Relaxed structures: Ni(111) on BaF2(111) (fluorite structure)

The metal film is strained to fit the substrate, and the learned potential PET-MAD placed it. DFT then relaxed the substrate's upper half and the film's two nearest planes, with the rest of the film rigid.

The substrate's slab alone (12 Ba and 24 F atoms), relaxed in r2SCAN+rVV10:
36
Lattice="4.3568 7.5463 0 -8.7137 0 0 0 0 28.1528" pbc="T T F"
F -4.351 2.515 5.5
F 0.006 2.515 5.5
F -2.173 6.288 5.5
F 2.184 6.288 5.5
Ba -6.533 1.257 6.322
Ba -2.176 1.257 6.322
Ba -4.355 5.03 6.322
Ba 0.002 5.03 6.322
F -8.708 0 7.232
F -4.351 0 7.232
F -6.529 3.773 7.232
F -2.172 3.773 7.232
F -6.534 1.259 8.972
F -2.177 1.259 8.972
F -4.355 5.032 8.972
F 0.002 5.032 8.972
Ba -4.357 0 9.886
Ba 0 0 9.886
Ba -2.178 3.773 9.886
Ba 2.178 3.773 9.886
F -4.353 2.516 10.798
F 0.004 2.516 10.798
F -2.175 6.289 10.798
F 2.182 6.289 10.798
F -6.53 3.771 12.54
F -2.173 3.771 12.54
F -4.351 7.544 12.54
F 0.005 7.544 12.54
Ba -4.354 2.513 13.449
Ba 0.003 2.513 13.449
Ba -2.176 6.286 13.449
Ba 2.181 6.286 13.449
F -6.53 1.255 14.268
F -2.173 1.255 14.268
F -4.352 5.028 14.268
F 0.005 5.028 14.268

The strained film alone (52 Ni atoms), relaxed in r2SCAN+rVV10:
52
Lattice="4.3568 7.5463 0 -8.7137 0 0 0 0 28.1528" pbc="T T F"
Ni -1.249 0.28 16.577
Ni -7.617 0.86 16.577
Ni -5.271 1.441 16.577
Ni -2.925 2.021 16.577
Ni -0.579 2.601 16.577
Ni 1.767 3.182 16.577
Ni -4.601 3.762 16.577
Ni -2.255 4.343 16.577
Ni 0.091 4.923 16.577
Ni 2.437 5.504 16.577
Ni -3.93 6.084 16.577
Ni -1.584 6.665 16.577
Ni 0.762 7.245 16.577
Ni -6.277 0.472 18.572
Ni -3.931 1.053 18.572
Ni -1.585 1.633 18.572
Ni 0.761 2.214 18.572
Ni -5.607 2.794 18.572
Ni -3.261 3.375 18.572
Ni -0.915 3.955 18.572
Ni 1.431 4.536 18.572
Ni -4.936 5.116 18.572
Ni -2.59 5.697 18.572
Ni -0.244 6.277 18.572
Ni 2.102 6.858 18.572
Ni -4.266 7.438 18.572
Ni -4.936 0.085 20.567
Ni -2.59 0.665 20.567
Ni -0.244 1.246 20.567
Ni -6.611 1.826 20.567
Ni -4.265 2.407 20.567
Ni -1.919 2.987 20.567
Ni 0.427 3.568 20.567
Ni -5.941 4.148 20.567
Ni -3.595 4.729 20.567
Ni -1.249 5.309 20.567
Ni 1.097 5.89 20.567
Ni 3.443 6.47 20.567
Ni -2.925 7.051 20.567
Ni -1.249 0.278 22.568
Ni -7.617 0.859 22.568
Ni -5.271 1.439 22.568
Ni -2.925 2.02 22.568
Ni -0.579 2.6 22.568
Ni 1.767 3.181 22.568
Ni -4.6 3.761 22.568
Ni -2.254 4.342 22.568
Ni 0.092 4.922 22.568
Ni 2.438 5.503 22.568
Ni -3.93 6.083 22.568
Ni -1.584 6.664 22.568
Ni 0.762 7.244 22.568
